Relaxed structures from a DFT study of gaseous BBr3(SMe2); name: tribromo(dimethyl sulfide)boron

They can include metastable forms and fragments. An ion may have rearranged or come apart. Learned potentials proposed many of the starting structures.

The neutral form of BBr3(SMe2) (1 B, 3 Br, 2 C, 6 H and 1 S atoms, singlet), relaxed in ωB97X-D3(BJ):
13
pbc="F F F"
B -1.119 0.597 1.139
Br -0.586 2.38 0.454
Br -3.012 0.157 0.753
Br -0.614 0.318 3.035
C -0.418 -0.46 -1.535
S -0.125 -0.8 0.195
C 1.587 -0.312 0.357
H -0.165 0.585 -1.755
H -1.486 -0.635 -1.715
H 0.186 -1.156 -2.133
H 2.203 -1.007 -0.23
H 1.839 -0.39 1.422
H 1.71 0.724 0.015

The cation of BBr3(SMe2) (1 B, 3 Br, 2 C, 6 H and 1 S atoms, charge +1, doublet), relaxed in ωB97X-D3(BJ):
13
pbc="F F F"
B -2.467 1.813 0.107
Br -3.769 3.017 -0.451
Br -2.226 1.297 1.901
Br -1.289 1.066 -1.244
C 0.802 -1.719 -1.029
S 0.033 -0.946 0.377
C 1.322 0.129 0.965
H 0.035 -2.312 -1.546
H 1.598 -2.385 -0.658
H 1.232 -0.962 -1.701
H 0.902 0.734 1.779
H 2.141 -0.501 1.348
H 1.687 0.769 0.15

The anion of BBr3(SMe2) (1 B, 3 Br, 2 C, 6 H and 1 S atoms, charge -1, doublet), relaxed in ωB97X-D3(BJ):
13
pbc="F F F"
B -1.578 0.684 1.155
Br 0.038 1.923 1.258
Br -3.109 1.748 0.334
Br -2.088 0.088 3.013
C -0.761 -0.197 -1.418
S -1.208 -0.878 0.19
C 2.677 -0.796 0.18
H 0.117 0.46 -1.331
H -1.599 0.377 -1.84
H -0.519 -1.037 -2.086
H 3.11 0.204 0.253
H 1.621 -0.941 0.428
H 3.299 -1.637 -0.137

The neutral form of BBr2(SMe2) (1 B, 2 Br, 2 C, 6 H and 1 S atoms, doublet), relaxed in ωB97X-D3(BJ):
12
pbc="F F F"
B -0.906 1.594 0.071
Br -0.922 1.479 2.015
Br -2.499 2.157 -0.878
C 1.6 0.197 -0.001
S 0.003 0.264 -0.816
C -0.648 -1.342 -0.28
H 2.154 -0.654 -0.399
H 2.118 1.126 -0.231
H 1.456 0.106 1.075
H -0.65 -1.381 0.809
H -0.038 -2.14 -0.706
H -1.667 -1.406 -0.66

The cation of BBr2(SMe2) (1 B, 2 Br, 2 C, 6 H and 1 S atoms, charge +1, singlet), relaxed in ωB97X-D3(BJ):
12
pbc="F F F"
B -1.076 1.43 0.259
Br -0.224 2.953 0.9
Br -2.887 1.038 0.415
C 1.592 0.228 0.037
S -0.027 0.227 -0.746
C -0.681 -1.407 -0.378
H 2.183 -0.534 -0.471
H 2.033 1.208 -0.131
H 1.502 0.016 1.101
H -0.709 -1.575 0.697
H -0.026 -2.123 -0.874
H -1.679 -1.461 -0.808

The anion of BBr2(SMe2) (1 B, 2 Br, 2 C, 6 H and 1 S atoms, charge -1, singlet), relaxed in ωB97X-D3(BJ):
12
pbc="F F F"
B 1.362 1.525 1.504
Br 2.495 2.579 2.875
Br 1.497 -0.447 2.203
C -1.707 -0.199 0.034
S -1.305 -0.539 -1.69
C 0.488 -0.622 -1.534
H -1.461 -1.054 0.666
H -2.779 0.001 0.089
H -1.143 0.669 0.382
H 0.903 -0.704 -2.541
H 0.788 -1.489 -0.943
H 0.861 0.281 -1.046
